Relaxed structures: P63/mmc NiSb(10-10) on P42/nmc ZrO2(001)

4 cells of NiSb(10-10) on 6 of ZrO2(001), with [0001] along [110]; the film is strained by −0.3% and −2.6% in the plane and +1.5% along its normal. The learned potential PET-MAD placed the film on the substrate, for up to three pairs of terminations. DFT then relaxed up to 6 Å on each side of the interface, with the rest of the substrate held and the rest of the film rigid, and the same atoms of each slab alone.

The interface (32 Ni, 84 O, 32 Sb and 42 Zr atoms), relaxed in r2SCAN+rVV10:
190
Lattice="3.5958 3.5958 0 -10.7875 10.7875 0 0 0 46.08" pbc="T T F"
O -1.817 3.603 6.93
O 1.779 3.603 6.93
O -5.412 7.199 6.93
O -1.817 7.199 6.93
O -9.008 10.795 6.93
O -5.412 10.795 6.93
Zr 1.781 1.804 7.878
Zr -1.815 5.4 7.878
Zr 1.781 5.4 7.878
Zr -5.41 8.995 7.878
Zr -1.815 8.995 7.878
Zr -5.41 12.591 7.878
O -0.016 1.808 8.815
O -3.612 5.404 8.815
O -0.016 5.404 8.815
O -7.208 9 8.815
O -3.612 9 8.815
O -7.208 12.596 8.815
O -1.815 3.605 9.547
O 1.781 3.605 9.547
O -5.41 7.201 9.547
O -1.815 7.201 9.547
O -9.006 10.796 9.547
O -5.41 10.796 9.547
Zr -0.019 3.597 10.518
Zr 3.577 3.597 10.518
Zr -3.615 7.193 10.518
Zr -0.019 7.193 10.518
Zr -7.211 10.789 10.518
Zr -3.615 10.789 10.518
O -0.006 1.799 11.523
O -3.602 5.395 11.523
O -0.007 5.395 11.523
O -7.198 8.991 11.523
O -3.602 8.991 11.523
O -7.198 12.587 11.523
O -1.8 3.596 12.128
O 1.796 3.596 12.128
O -5.395 7.192 12.128
O -1.799 7.192 12.128
O -8.991 10.788 12.128
O -5.395 10.788 12.128
Zr -1.798 1.798 13.137
Zr 1.798 1.798 13.137
Zr -5.394 5.394 13.137
Zr -1.798 5.394 13.137
Zr -8.99 8.99 13.137
Zr -5.394 8.99 13.137
O 0 1.798 14.178
O -3.596 5.394 14.178
O 0 5.394 14.178
O -7.192 8.99 14.178
O -3.596 8.99 14.178
O -7.192 12.585 14.178
O -1.798 3.596 14.697
O 1.798 3.596 14.697
O -5.394 7.192 14.697
O -1.798 7.192 14.697
O -8.99 10.787 14.697
O -5.394 10.787 14.697
Zr 0 0 15.738
Zr -3.596 3.596 15.738
Zr 0 3.596 15.738
Zr -7.192 7.192 15.738
Zr -3.596 7.192 15.738
Zr -7.192 10.787 15.738
O 0 1.798 16.779
O -3.596 5.394 16.779
O 0 5.394 16.779
O -7.192 8.99 16.779
O -3.596 8.99 16.779
O -7.192 12.585 16.779
O -1.798 3.596 17.297
O 1.798 3.596 17.297
O -5.394 7.192 17.297
O -1.798 7.192 17.297
O -8.99 10.787 17.297
O -5.394 10.787 17.297
Zr -1.798 1.798 18.338
Zr 1.798 1.798 18.338
Zr -5.394 5.394 18.338
Zr -1.798 5.394 18.338
Zr -8.99 8.99 18.338
Zr -5.394 8.99 18.338
O -0.007 5.336 19.335
O -7.192 8.999 19.347
O 0.006 1.821 19.365
O -3.59 5.388 19.363
O -3.6 8.972 19.357
O -7.197 12.564 19.352
O 1.814 3.621 19.942
O -1.804 7.189 19.935
O -9.006 10.797 19.941
O -5.401 10.79 19.933
O -1.838 3.528 19.972
O -5.417 7.155 19.96
Zr -0.001 3.617 20.914
Zr -3.591 7.151 20.941
Zr -7.196 10.833 20.937
Zr 0.004 0.075 20.966
Zr -0.024 7.16 20.996
Zr -3.615 10.73 20.96
O -0.385 5.35 21.845
O -3.855 8.928 21.912
O -7.259 8.986 21.906
O -7.21 12.655 21.915
O 0.061 1.865 21.968
O -3.713 5.373 21.955
O 1.786 3.717 22.633
O -8.977 10.843 22.634
O -5.506 10.806 22.611
O -5.624 7.1 22.705
O -1.973 7.211 22.652
O -2.053 3.476 22.762
Zr -8.989 9.021 23.506
Zr -5.549 8.967 23.493
Zr 1.754 1.881 23.553
Zr -1.905 5.372 23.576
Zr -1.854 8.925 23.682
Zr 1.812 5.362 23.798
O -0.114 5.233 24.409
O -7.275 9.009 24.522
O -7.183 12.597 24.52
O 0.098 1.803 24.587
O -3.709 5.387 24.557
O -3.793 9.022 24.557
Sb 1.394 4.168 26.73
Sb -1.441 6.836 26.684
Sb -4.008 9.523 26.832
Sb -6.839 12.248 26.863
Ni -2.777 2.794 27.866
Ni -0.893 4.607 27.89
Ni -5.427 5.456 27.943
Ni -8.144 8.187 27.905
Ni -6.289 9.988 27.901
Ni -0.025 0.074 28.02
Ni 1.764 1.943 27.973
Ni -3.622 7.311 27.994
Sb -0.521 2.353 28.947
Sb -3.152 5.037 28.937
Sb -5.887 7.737 29.014
Sb -8.545 10.442 29.016
Sb -0.03 5.5 30.121
Sb -5.421 10.889 30.132
Sb 2.656 2.788 30.189
Sb -2.717 8.202 30.171
Ni -1.387 1.457 31.297
Ni 0.402 3.255 31.3
Ni -4.064 4.143 31.298
Ni -2.274 5.938 31.294
Ni -6.774 6.847 31.324
Ni -4.977 8.638 31.312
Ni -9.467 9.541 31.318
Ni -7.669 11.33 31.321
Sb 0.867 1 32.472
Sb -1.83 3.696 32.472
Sb -4.527 6.393 32.472
Sb -7.224 9.09 32.472
Sb 1.317 4.146 33.562
Sb -1.38 6.843 33.562
Sb -4.077 9.54 33.562
Sb -6.774 12.237 33.562
Ni -0.036 0.097 34.727
Ni 1.772 1.903 34.73
Ni -2.733 2.794 34.727
Ni -0.925 4.6 34.73
Ni -5.43 5.491 34.727
Ni -3.622 7.297 34.73
Ni -8.127 8.188 34.727
Ni -6.319 9.994 34.73
Sb -0.479 2.347 35.846
Sb -3.176 5.044 35.846
Sb -5.873 7.741 35.846
Sb -8.57 10.438 35.846
Sb 2.666 2.797 37.065
Sb -0.031 5.494 37.065
Sb -2.728 8.191 37.065
Sb -5.425 10.888 37.065
Ni -1.359 1.47 38.049
Ni 0.394 3.222 38.05
Ni -4.056 4.167 38.049
Ni -2.303 5.919 38.05
Ni -6.753 6.864 38.049
Ni -5 8.616 38.05
Ni -9.45 9.561 38.049
Ni -7.697 11.313 38.05
Sb 0.867 0.995 39.272
Sb -1.83 3.692 39.272
Sb -4.527 6.389 39.272
Sb -7.224 9.086 39.272

The strained slab of P63/mmc NiSb(10-10) alone (32 Ni and 32 Sb atoms), relaxed in r2SCAN+rVV10:
64
Lattice="3.5958 3.5958 0 -10.7875 10.7875 0 0 0 25.6" pbc="T T F"
Sb 1.291 4.134 6.54
Sb -1.406 6.831 6.54
Sb -4.103 9.528 6.54
Sb -6.8 12.224 6.54
Ni 1.767 1.914 7.746
Ni 3.511 3.657 7.746
Ni -0.93 4.611 7.746
Ni 0.815 6.354 7.746
Ni -3.626 7.307 7.746
Ni -1.883 9.051 7.746
Ni -6.323 10.004 7.746
Ni -4.58 11.748 7.746
Sb -0.507 2.336 8.736
Sb -3.204 5.033 8.736
Sb -5.901 7.73 8.736
Sb -8.598 10.427 8.736
Sb 2.639 2.786 9.955
Sb -0.058 5.482 9.955
Sb -2.755 8.179 9.955
Sb -5.451 10.876 9.955
Ni -1.404 1.44 11.085
Ni 0.39 3.233 11.087
Ni -4.1 4.137 11.085
Ni -2.308 5.93 11.087
Ni -6.797 6.833 11.085
Ni -5.004 8.627 11.086
Ni -9.494 9.53 11.086
Ni -7.701 11.323 11.086
Sb 0.841 0.988 12.251
Sb -1.856 3.685 12.251
Sb -4.553 6.382 12.251
Sb -7.25 9.078 12.251
Sb 1.291 4.134 13.342
Sb -1.406 6.831 13.342
Sb -4.103 9.528 13.342
Sb -6.8 12.225 13.342
Ni -0.062 0.085 14.506
Ni 1.746 1.892 14.509
Ni -2.758 2.782 14.506
Ni -0.951 4.588 14.509
Ni -5.455 5.479 14.506
Ni -3.647 7.285 14.509
Ni -8.152 8.176 14.506
Ni -6.344 9.982 14.509
Sb -0.505 2.335 15.626
Sb -3.202 5.032 15.626
Sb -5.899 7.729 15.626
Sb -8.595 10.426 15.626
Sb 2.64 2.785 16.845
Sb -0.057 5.482 16.845
Sb -2.753 8.179 16.845
Sb -5.45 10.876 16.845
Ni -1.385 1.458 17.829
Ni 0.368 3.211 17.829
Ni -4.082 4.155 17.829
Ni -2.329 5.908 17.829
Ni -6.778 6.852 17.829
Ni -5.026 8.604 17.829
Ni -9.475 9.549 17.829
Ni -7.722 11.301 17.829
Sb 0.841 0.984 19.051
Sb -1.856 3.68 19.051
Sb -4.553 6.377 19.051
Sb -7.249 9.074 19.051
